Relaxed structures from a DFT study of these cases:
- a 2-atom Sn cluster on W(110)
- a single Sn adatom on W(110)
- a 3-atom Sn cluster on W(110)
- a 4-atom Sn cluster on W(110)
- a 5-atom Sn cluster on W(110)
- a 6-atom Sn cluster on W(110)

They can include metastable forms and reference structures, such as a clean host or a free molecule. Learned potentials proposed many of the starting structures, and made any amorphous part.

A slab (Sn6W96), relaxed in PBEsol with the first 48 atoms held:
102
Lattice="10.9275 -7.7269 0 7.285 10.3025 0 0 0 25.1433" pbc="T T F"
W 7.285 -5.151 1.995
W 10.017 -5.151 1.995
W 3.643 -2.575 1.995
W 6.375 -2.575 1.995
W 9.106 -2.575 1.995
W 11.838 -2.575 1.995
W 0 0 1.995
W 2.732 0 1.995
W 5.464 0 1.995
W 8.195 0 1.995
W 10.927 0 1.995
W 13.659 0 1.995
W 1.821 2.575 1.995
W 4.553 2.575 1.995
W 7.285 2.575 1.995
W 10.017 2.575 1.995
W 12.749 2.575 1.995
W 15.481 2.575 1.995
W 3.643 5.151 1.995
W 6.375 5.151 1.995
W 9.106 5.151 1.995
W 11.838 5.151 1.995
W 5.464 7.727 1.995
W 8.195 7.727 1.995
W 9.106 -6.439 4.227
W 5.464 -3.863 4.227
W 8.195 -3.863 4.227
W 10.927 -3.863 4.227
W 1.821 -1.288 4.227
W 4.553 -1.288 4.227
W 7.285 -1.288 4.227
W 10.017 -1.288 4.227
W 12.749 -1.288 4.227
W 0.911 1.288 4.227
W 3.643 1.288 4.227
W 6.375 1.288 4.227
W 9.106 1.288 4.227
W 11.838 1.288 4.227
W 14.57 1.288 4.227
W 2.732 3.863 4.227
W 5.464 3.863 4.227
W 8.195 3.863 4.227
W 10.927 3.863 4.227
W 13.659 3.863 4.227
W 4.553 6.439 4.227
W 7.285 6.44 4.227
W 10.017 6.44 4.227
W 6.375 9.015 4.227
W 11.846 -2.563 6.424
W 13.647 -0.014 6.422
W 16.375 -0.01 6.441
W 4.563 2.583 6.436
W 12.744 2.565 6.448
W 7.291 -5.152 6.482
W 10.017 -5.157 6.47
W 3.637 -2.571 6.477
W 6.376 -2.58 6.474
W 9.115 -2.569 6.453
W 0 0.002 6.486
W 2.724 -0.002 6.477
W 5.462 0 6.461
W 8.191 0.001 6.453
W 10.916 0.007 6.455
W 1.829 2.583 6.455
W 7.289 2.576 6.455
W 10.014 2.577 6.454
W 15.484 2.579 6.464
W 3.65 5.147 6.45
W 6.381 5.148 6.454
W 11.846 5.15 6.468
W 9.109 5.153 6.457
W 8.183 7.73 6.463
W 10.978 -3.807 8.611
W 7.272 -1.282 8.61
W 10 -1.272 8.6
W 12.744 -1.284 8.569
W 14.523 1.224 8.6
W 6.388 1.284 8.61
W 9.095 1.297 8.615
W 11.818 1.301 8.602
W 3.682 1.359 8.614
W 5.474 3.85 8.603
W 2.75 3.875 8.599
W 8.198 3.86 8.615
W 10.923 3.858 8.61
W 4.568 6.428 8.597
W 7.285 6.425 8.606
W 10.021 6.422 8.613
W 9.112 -6.443 8.693
W 8.243 -3.817 8.676
W 4.548 -1.3 8.661
W 17.253 1.235 8.666
W 0.955 1.347 8.7
W 13.628 3.808 8.669
W 12.736 6.446 8.654
W 9.064 8.957 8.684
Sn 3.045 0.013 10.915
Sn 7.066 -4.992 10.969
Sn 10.205 -4.788 10.97
Sn 15.064 2.306 10.971
Sn 7.394 10.054 10.988
Sn 16.602 3.67 13.05
